Relaxed structures: Fm-3m Ag(100) on R-3 CaSnO3(01-12)

4 cells of Ag(100) on 1 of CaSnO3(01-12), with [01-1] along [2-1-10]; the film is strained by +3.9% and −4.7% in the plane and +0.5% along its normal. The learned potential PET-MAD placed the film on the substrate, for up to three pairs of terminations. DFT then relaxed up to 6 Å on each side of the interface, with the rest of the substrate held and the rest of the film rigid, and the same atoms of each slab alone.

The interface (24 Ag, 10 Ca, 30 O and 10 Sn atoms), relaxed in r2SCAN+rVV10:
74
Lattice="5.5036 0 0 0 5.9958 0 0 0 44.8" pbc="T T F"
O 0.618 4.533 6.911
O 1.688 1.416 7.186
Ca 2.605 3.558 7.191
Sn 0.044 0.306 7.561
O 4.342 1.908 7.986
O 3.803 5.287 8.244
Sn 2.728 0.902 8.943
Ca 5.462 3.626 9.057
O 0.954 5.937 9.372
O 2.104 2.862 9.493
O 3.431 0.979 10.88
O 4.548 3.858 11.161
Ca 5.483 0.103 11.364
Sn 2.749 2.901 11.442
O 1.628 4.468 12.139
O 1.124 1.834 12.314
Sn 0 3.411 13.001
Ca 2.752 0.2 13.134
O 3.713 2.445 13.292
O 4.838 5.351 13.551
O 0.666 3.477 14.943
O 1.79 0.387 15.202
Ca 2.752 2.633 15.36
Sn 0 5.417 15.494
O 4.379 0.999 16.18
O 3.876 4.36 16.356
Sn 2.752 5.937 17.043
Ca 0 2.726 17.176
O 0.962 4.971 17.334
O 2.086 1.881 17.593
O 3.418 0.007 18.985
O 4.542 2.913 19.244
Ca 0 5.158 19.402
Sn 2.752 1.947 19.535
O 1.628 3.524 20.222
O 1.124 0.89 20.398
Sn 5.503 2.466 21.072
Ca 2.755 5.243 21.214
O 3.713 1.504 21.374
O 4.847 4.411 21.627
O 0.677 2.527 23.001
O 1.81 5.427 23.287
Ca 2.752 1.673 23.438
Sn 0.011 4.489 23.561
O 4.393 0.065 24.263
O 3.888 3.412 24.383
Ca 0.04 1.825 25.146
Sn 2.759 4.991 25.148
O 0.992 3.944 25.359
O 2.061 0.852 25.723
Ag 3.673 0.869 27.652
Ag 0.908 3.842 27.676
Ag 3.668 3.917 27.661
Ag 0.924 0.79 27.784
Ag 2.298 2.366 29.719
Ag 5.041 2.351 29.678
Ag 5.046 5.345 29.73
Ag 2.302 5.322 29.755
Ag 0.923 0.853 31.773
Ag 3.674 0.855 31.757
Ag 0.917 3.834 31.763
Ag 3.68 3.836 31.77
Ag 2.299 2.345 33.808
Ag 5.051 2.345 33.808
Ag 2.299 5.343 33.808
Ag 5.051 5.343 33.808
Ag 0.917 0.844 35.865
Ag 3.669 0.844 35.865
Ag 0.917 3.842 35.865
Ag 3.669 3.842 35.865
Ag 2.292 2.344 37.882
Ag 5.044 2.344 37.882
Ag 2.292 5.342 37.882
Ag 5.044 5.342 37.882

The slab of R-3 CaSnO3(01-12) alone (10 Ca, 30 O and 10 Sn atoms), relaxed in r2SCAN+rVV10:
50
Lattice="5.5036 0 0 0 5.9958 0 0 0 32" pbc="T T F"
O 0.618 4.533 6.644
O 1.688 1.416 6.919
Ca 2.605 3.558 6.924
Sn 0.044 0.306 7.294
O 4.342 1.908 7.719
O 3.803 5.287 7.977
Sn 2.728 0.902 8.676
Ca 5.462 3.626 8.79
O 0.954 5.937 9.105
O 2.104 2.862 9.226
O 3.431 0.979 10.613
O 4.548 3.858 10.894
Ca 5.483 0.103 11.097
Sn 2.749 2.901 11.175
O 1.628 4.468 11.871
O 1.124 1.834 12.047
Sn 0 3.411 12.734
Ca 2.752 0.2 12.867
O 3.713 2.445 13.025
O 4.838 5.351 13.284
O 0.666 3.477 14.676
O 1.79 0.387 14.935
Ca 2.752 2.633 15.093
Sn 0 5.417 15.227
O 4.379 0.999 15.913
O 3.876 4.36 16.089
Sn 2.752 5.937 16.776
Ca 0 2.726 16.909
O 0.962 4.971 17.067
O 2.086 1.881 17.326
O 3.418 0.007 18.718
O 4.542 2.913 18.977
Ca 0 5.158 19.135
Sn 2.752 1.947 19.268
O 1.628 3.524 19.955
O 1.124 0.89 20.131
Sn 0.003 2.457 20.824
Ca 2.774 5.254 20.898
O 3.711 1.503 21.107
O 4.822 4.376 21.399
O 0.647 2.49 22.774
O 1.803 5.402 22.894
Ca 2.796 1.74 23.204
Sn 0.023 4.452 23.329
O 4.455 0.07 24.024
O 3.912 3.454 24.286
Sn 2.71 5.058 24.698
Ca 0.147 1.802 25.065
O 1.073 3.942 25.079
O 2.13 0.825 25.349

The strained slab of Fm-3m Ag(100) alone (24 Ag atoms), relaxed in r2SCAN+rVV10:
24
Lattice="5.5036 0 0 0 5.9958 0 0 0 24" pbc="T T F"
Ag 0.936 0.839 6.899
Ag 3.688 0.839 6.899
Ag 0.936 3.837 6.899
Ag 3.688 3.837 6.899
Ag 2.313 2.337 8.917
Ag 5.064 2.337 8.917
Ag 2.313 5.335 8.917
Ag 5.064 5.335 8.917
Ag 0.938 0.838 10.973
Ag 3.69 0.838 10.973
Ag 0.938 3.835 10.973
Ag 3.69 3.835 10.973
Ag 2.317 2.336 13.027
Ag 5.069 2.336 13.027
Ag 2.317 5.334 13.027
Ag 5.069 5.334 13.027
Ag 0.935 0.836 15.084
Ag 3.686 0.836 15.084
Ag 0.935 3.834 15.084
Ag 3.686 3.834 15.084
Ag 2.31 2.336 17.101
Ag 5.062 2.336 17.101
Ag 2.31 5.334 17.101
Ag 5.062 5.334 17.101
